Relaxed point defects in Al2CdSiP4 (Pmn21)

Each is one defect in a periodic cell, named by the atoms that it adds and removes. Nearby atoms may have rearranged, and its site needn't be the most stable one. Unless it was free, the lattice is the bulk crystal's, which may come from another functional.

Ag in place of one Cd atom (AgAl16Cd7P32Si8, charge +1, atomic moments summing to 1.1 μB), relaxed in r2SCAN+rVV10:
64
Lattice="7.8374 6.6358 -6.3865 7.8374 -6.6358 -6.3865 -7.8374 6.6358 -6.3865" pbc="T T T"
P 7.839 5.663 -16.587
Al 5.893 4.433 -15.983
Al 9.785 4.433 -15.984
Cd 3.927 7.686 -15.969
P 7.839 1.344 -13.734
P 2.085 4.445 -13.61
P 5.67 4.381 -13.611
P 10.009 4.381 -13.611
P 2.093 11.021 -13.607
P 3.891 0.979 -13.413
P 11.788 0.979 -13.412
P 3.93 7.629 -13.415
Al 1.945 2.213 -12.764
Al 5.854 2.173 -12.771
Al 9.824 2.173 -12.771
Si 3.901 5.487 -12.755
Cd 7.839 5.579 -12.792
Al 1.97 8.799 -12.766
Cd 0.002 12.224 -12.754
Ag 0 5.584 -12.734
P 3.917 -1.327 -10.543
P 11.762 -1.327 -10.542
P 3.916 5.31 -10.521
P -1.798 2.235 -10.399
P 1.801 2.235 -10.399
P 6.034 2.225 -10.405
P 9.644 2.225 -10.405
P -1.796 8.858 -10.405
P 1.8 8.858 -10.405
P 0.004 5.668 -10.261
P 7.839 -0.975 -10.234
P 7.839 5.66 -10.234
Al 5.9 -2.188 -9.605
Al 9.779 -2.187 -9.603
Cd 3.913 1.05 -9.582
Si 0.002 1.19 -9.587
Si 7.839 1.178 -9.606
Al 5.899 4.435 -9.59
Al 9.781 4.436 -9.591
Al -1.924 4.451 -9.586
Al 1.93 4.451 -9.584
Cd -3.917 7.692 -9.579
Cd 3.92 7.692 -9.578
Si 0.003 7.808 -9.592
P 7.839 -5.322 -7.349
P 7.838 1.242 -7.349
P 0.001 1.328 -7.338
P 5.756 -2.191 -7.226
P -2.121 4.426 -7.218
P 2.125 4.426 -7.216
P 5.749 4.385 -7.22
P 3.91 0.993 -7.029
Al 5.895 -4.422 -6.378
Si 3.941 -1.149 -6.37
Al -1.967 2.217 -6.385
Al 1.97 2.217 -6.385
Al 5.87 2.163 -6.38
Si -3.939 5.439 -6.402
Si 3.943 5.439 -6.401
Cd 0.001 5.6 -6.396
P 3.926 -1.326 -4.135
P -1.8 2.231 -4.017
P 1.803 2.232 -4.016
Si 0.002 1.182 -3.212

Ag in place of one Cd atom (AgAl16Cd7P32Si8, charge +3), relaxed in r2SCAN+rVV10:
64
Lattice="7.8374 6.6358 -6.3865 7.8374 -6.6358 -6.3865 -7.8374 6.6358 -6.3865" pbc="T T T"
P 7.826 5.645 -16.605
Al 5.829 4.509 -15.965
Al 9.769 4.54 -15.892
P 7.799 1.349 -13.715
P 5.667 4.378 -13.613
P 9.987 4.365 -13.575
P 2.079 11.012 -13.612
P 2.071 4.387 -13.51
P 3.898 0.943 -13.375
P 11.769 1.011 -13.369
P 3.914 7.593 -13.417
Al 1.95 8.777 -12.875
Al 1.963 2.163 -12.758
Si 3.914 5.447 -12.757
Ag -0.009 5.635 -12.76
Cd 7.824 5.571 -12.774
Al 5.822 2.184 -12.739
Al 9.806 2.165 -12.747
P 0.87 6.395 -10.599
P 3.871 -1.392 -10.546
P 11.692 -1.304 -10.524
P -1.767 2.146 -10.452
P 4.074 5.295 -10.533
P 1.853 8.433 -10.492
P 5.999 2.192 -10.384
P 9.595 2.234 -10.385
P 1.77 2.293 -10.395
P -1.919 8.96 -10.431
P 7.822 -0.983 -10.245
P 7.848 5.671 -10.23
Al 5.892 -2.188 -9.605
Cd 3.86 1.036 -9.584
Cd 11.709 1.045 -9.589
Si 7.788 1.154 -9.586
Al 5.977 4.396 -9.559
Al 2.129 4.489 -9.579
Al 9.745 4.453 -9.598
Al 9.729 -2.204 -9.533
Si 0.035 1.18 -9.543
Al -2.399 4.085 -9.456
Cd 4.115 7.613 -9.49
Cd -3.955 7.706 -9.514
Si -0.169 8.048 -9.53
P 7.844 -5.324 -7.349
P -0.012 1.315 -7.314
P 7.735 1.29 -7.317
P 5.808 -2.144 -7.231
P -2.125 4.394 -7.188
P 2.112 4.44 -7.228
P 5.711 4.429 -7.203
P 3.863 0.988 -7.033
Al 5.906 -4.398 -6.434
Si 3.957 -1.156 -6.414
Al -1.986 2.169 -6.37
Al 1.947 2.224 -6.374
Al 5.78 2.227 -6.412
Si -3.965 5.421 -6.406
Si 3.915 5.475 -6.385
Cd 0.014 5.592 -6.405
Cd 7.822 5.59 -6.386
P 3.89 -1.275 -4.161
P -1.767 2.249 -4.022
P 1.807 2.24 -4.008
Si 0.019 1.185 -3.206

Ag in place of one Cd atom (AgAl16Cd7P32Si8, atomic moments summing to 0.5 μB), relaxed in r2SCAN+rVV10:
64
Lattice="7.8374 6.6358 -6.3865 7.8374 -6.6358 -6.3865 -7.8374 6.6358 -6.3865" pbc="T T T"
P 7.839 5.666 -16.595
Al 5.899 4.433 -15.975
Al 9.78 4.434 -15.974
Cd 3.931 7.687 -15.967
P 7.838 1.329 -13.732
P 5.722 4.39 -13.605
P 9.955 4.39 -13.604
P 2.083 4.486 -13.589
P 2.094 11.011 -13.604
P 3.885 0.984 -13.411
P 11.792 0.982 -13.411
P 3.942 7.609 -13.411
Al 5.855 2.179 -12.783
Al 9.822 2.179 -12.783
Al 1.953 2.252 -12.777
Si 3.926 5.443 -12.788
Cd 7.838 5.586 -12.778
Al 1.978 8.78 -12.772
Cd 0.001 12.231 -12.764
Ag 0.001 5.581 -12.733
P 3.914 -1.33 -10.54
P 11.765 -1.331 -10.54
P 3.925 5.305 -10.538
P -1.797 2.241 -10.405
P 1.8 2.242 -10.405
P 6.037 2.223 -10.41
P 9.642 2.224 -10.411
P -1.791 8.856 -10.406
P 1.796 8.857 -10.406
P 0.002 5.655 -10.251
P 7.838 -0.987 -10.231
P 7.839 5.665 -10.217
Al 5.89 -2.183 -9.568
Al 9.788 -2.181 -9.57
Cd 3.909 1.052 -9.58
Si 0.002 1.195 -9.592
Si 7.84 1.169 -9.613
Al 5.898 4.435 -9.591
Al 9.782 4.436 -9.591
Al -1.931 4.46 -9.592
Al 1.934 4.46 -9.591
Cd 3.922 7.684 -9.582
Si 0.003 7.793 -9.593
P 7.842 1.239 -7.355
P 7.839 -5.303 -7.341
P 0.001 1.338 -7.34
P 5.758 -2.153 -7.202
P -2.131 4.424 -7.219
P 2.135 4.423 -7.218
P 5.747 4.372 -7.217
P 3.899 0.972 -7.024
Al 5.885 -4.386 -6.391
Si 3.915 -1.194 -6.403
Al 5.866 2.14 -6.386
Al -1.969 2.217 -6.385
Al 1.972 2.216 -6.385
Si -3.944 5.442 -6.399
Si 3.948 5.441 -6.399
Cd 0.002 5.585 -6.393
P 3.916 -1.331 -4.153
P -1.798 2.241 -4.013
P 1.802 2.241 -4.012
Cd 3.92 1.048 -3.196
Si 0.002 1.19 -3.204

Ag in place of one Cd atom (AgAl16Cd7P32Si8, charge +2, atomic moments summing to 0.6 μB), relaxed in r2SCAN+rVV10:
64
Lattice="7.8374 6.6358 -6.3865 7.8374 -6.6358 -6.3865 -7.8374 6.6358 -6.3865" pbc="T T T"
P 7.84 5.671 -16.595
Al 5.894 4.443 -15.983
Al 9.786 4.443 -15.984
Cd 3.928 7.69 -15.969
P 7.839 1.341 -13.74
P 5.679 4.378 -13.613
P 9.999 4.378 -13.613
P 2.073 4.453 -13.611
P 2.081 11.021 -13.609
P 3.886 0.978 -13.42
P 11.792 0.979 -13.421
P 3.931 7.627 -13.421
Al 1.941 2.21 -12.762
Al 5.853 2.163 -12.771
Al 9.824 2.163 -12.771
Si 3.903 5.477 -12.759
Cd 7.838 5.58 -12.795
Al 1.968 8.79 -12.765
Cd 0 12.224 -12.755
Ag 0.001 5.589 -12.746
P 3.916 -1.323 -10.547
P 11.762 -1.323 -10.546
P 3.919 5.316 -10.526
P -1.805 2.239 -10.4
P 1.807 2.238 -10.399
P 6.027 2.225 -10.407
P 9.651 2.224 -10.407
P -1.804 8.859 -10.407
P 1.806 8.858 -10.406
P 0.002 5.673 -10.28
P 7.839 -0.968 -10.243
P 7.84 5.668 -10.243
Al 5.899 -2.176 -9.603
Al 9.78 -2.176 -9.603
Cd 3.913 1.055 -9.583
Si 0.002 1.203 -9.586
Si 7.839 1.189 -9.607
Al 5.901 4.442 -9.591
Al 9.779 4.442 -9.592
Al -1.93 4.463 -9.587
Al 1.934 4.463 -9.588
Cd 3.923 7.697 -9.58
Si 0.001 7.818 -9.595
P 7.839 -5.322 -7.353
P 7.839 1.234 -7.35
P 0 1.331 -7.34
P 5.766 -2.183 -7.225
P -2.119 4.433 -7.222
P 2.122 4.434 -7.222
P 5.757 4.385 -7.222
P 3.908 0.993 -7.035
Al 5.899 -4.427 -6.376
Si 3.937 -1.158 -6.373
Al -1.967 2.216 -6.385
Al 1.967 2.217 -6.385
Al 5.871 2.154 -6.379
Si -3.944 5.431 -6.403
Si 3.946 5.432 -6.402
Cd 0.001 5.596 -6.397
P 3.922 -1.32 -4.141
P -1.805 2.237 -4.018
P 1.808 2.236 -4.018
Cd 3.917 1.061 -3.193
Si 0.002 1.194 -3.213

Ag in place of one Cd atom (AgAl40Cd19P80Si20, charge -1), relaxed in r2SCAN+rVV10:
160
Lattice="15.6748 0 0 7.8374 -6.6358 -12.7731 7.8374 13.2716 -6.3865" pbc="T T T"
P 19.596 5.314 -16.913
P 27.43 5.314 -16.913
P 13.872 2.226 -16.79
P 17.479 2.226 -16.791
P 21.717 2.227 -16.796
P 25.31 2.228 -16.797
P 15.676 5.662 -16.598
P 23.514 5.657 -16.597
Si 15.675 1.184 -15.976
Si 23.513 1.184 -15.956
Al 13.734 4.438 -15.972
Al 17.618 4.438 -15.972
Al 21.571 4.43 -15.966
Al 25.455 4.43 -15.965
Cd 19.583 7.699 -15.962
Cd 27.442 7.699 -15.962
Si 15.675 7.83 -15.984
Si 23.512 7.821 -15.978
Cd 19.602 1.053 -15.949
Cd 27.423 1.052 -15.949
P 15.674 1.323 -13.721
P 23.512 1.269 -13.719
P 15.674 7.959 -13.725
P 23.511 7.952 -13.721
P 9.896 -2.185 -13.575
P 13.554 -2.224 -13.599
P 17.793 -2.226 -13.598
P 21.452 -2.183 -13.574
P 13.556 4.406 -13.6
P 17.791 4.404 -13.6
P 21.392 4.39 -13.597
P 25.63 4.39 -13.596
P 11.753 0.97 -13.401
P 19.594 0.97 -13.401
P 11.756 7.61 -13.406
P 19.591 7.609 -13.406
Al 9.803 -4.391 -12.788
Al 13.694 -4.435 -12.783
Al 17.655 -4.436 -12.783
Al 21.546 -4.39 -12.788
Si 11.729 -1.202 -12.798
Si 19.62 -1.202 -12.797
Cd 15.675 -1.062 -12.766
Al 13.691 2.191 -12.78
Al 17.659 2.19 -12.779
Al 21.564 2.163 -12.787
Al 25.461 2.164 -12.786
Si 11.751 5.445 -12.788
Si 19.598 5.444 -12.788
Cd 15.675 5.58 -12.769
Cd 23.512 5.563 -12.77
Al 13.698 8.84 -12.784
Al 17.652 8.839 -12.783
Al 21.535 8.833 -12.781
Al 25.489 8.832 -12.781
Ag 23.515 -1.031 -12.725
P 11.751 -1.33 -10.537
P 19.6 -1.331 -10.536
P 11.755 5.313 -10.531
P 19.597 5.312 -10.531
P 9.637 -4.4 -10.41
P 13.874 -4.41 -10.408
P 17.476 -4.41 -10.409
P 21.713 -4.4 -10.409
P 9.63 2.224 -10.41
P 13.872 2.226 -10.406
P 17.479 2.226 -10.406
P 21.722 2.222 -10.41
P 13.874 8.865 -10.41
P 17.476 8.865 -10.41
P 21.712 8.865 -10.407
P 25.313 8.865 -10.408
P 7.839 -0.97 -10.255
P 15.676 -0.977 -10.211
P 15.676 5.66 -10.215
P 23.514 5.659 -10.212
Al 9.753 -2.179 -9.601
Al 13.726 -2.196 -9.592
Al 17.626 -2.197 -9.591
Al 21.599 -2.177 -9.602
Cd 11.745 1.048 -9.582
Cd 19.606 1.048 -9.582
Si 7.838 1.158 -9.59
Si 15.675 1.186 -9.591
Al 9.779 4.425 -9.588
Al 13.731 4.436 -9.587
Al 17.62 4.435 -9.587
Al 21.573 4.425 -9.589
Cd 11.757 7.69 -9.571
Cd 19.593 7.689 -9.572
Si 15.675 7.823 -9.593
Si 23.512 7.821 -9.59
Al 9.779 11.075 -9.583
Al 13.733 11.076 -9.587
Al 17.618 11.075 -9.587
Al 21.572 11.076 -9.583
P 7.837 1.329 -7.33
P 15.674 1.324 -7.334
P 7.837 7.957 -7.334
P 15.674 7.96 -7.34
P 5.716 -2.225 -7.221
P 9.958 -2.227 -7.221
P 13.556 -2.228 -7.217
P 17.792 -2.23 -7.216
P 9.957 4.406 -7.214
P 13.556 4.409 -7.217
P 17.792 4.407 -7.217
P 21.391 4.406 -7.216
P 9.955 11.043 -7.212
P 13.553 11.045 -7.216
P 17.795 11.043 -7.216
P 21.393 11.044 -7.212
P 11.756 0.976 -7.021
P 19.591 0.976 -7.021
P 11.755 7.611 -7.019
P 19.592 7.611 -7.019
Si 11.755 -1.187 -6.397
Si 19.595 -1.187 -6.397
Cd 7.839 -1.055 -6.391
Cd 15.675 -1.058 -6.378
Al 5.863 2.196 -6.388
Al 9.812 2.196 -6.388
Al 13.698 2.201 -6.385
Al 17.651 2.2 -6.385
Si 11.757 5.448 -6.392
Si 19.592 5.448 -6.393
Cd 7.838 5.574 -6.377
Cd 15.676 5.581 -6.368
Al 9.814 8.834 -6.388
Al 13.699 8.835 -6.388
Al 17.65 8.834 -6.388
Al 21.535 8.834 -6.389
Si 11.755 12.093 -6.396
Si 19.594 12.093 -6.396
Cd 7.838 12.226 -6.379
Cd 15.676 12.212 -6.377
P 3.918 -1.319 -4.141
P 11.759 -1.319 -4.14
P 11.764 5.308 -4.139
P 19.588 5.308 -4.14
P 6.036 2.228 -4.016
P 9.64 2.228 -4.016
P 13.875 2.239 -4.016
P 17.475 2.239 -4.017
P 7.839 -0.976 -3.831
P 15.676 -0.972 -3.825
P 7.839 5.657 -3.825
P 15.677 5.664 -3.834
Cd 3.912 1.062 -3.175
Cd 11.763 1.062 -3.175
Si 7.838 1.186 -3.202
Si 15.675 1.194 -3.201
Al 5.891 4.439 -3.194
Al 9.786 4.438 -3.193
Al 13.743 4.448 -3.159
Al 17.609 4.446 -3.16
P 7.836 1.319 -0.947
P 15.674 1.324 -0.948
P 3.906 0.984 -0.625
P 11.766 0.984 -0.624
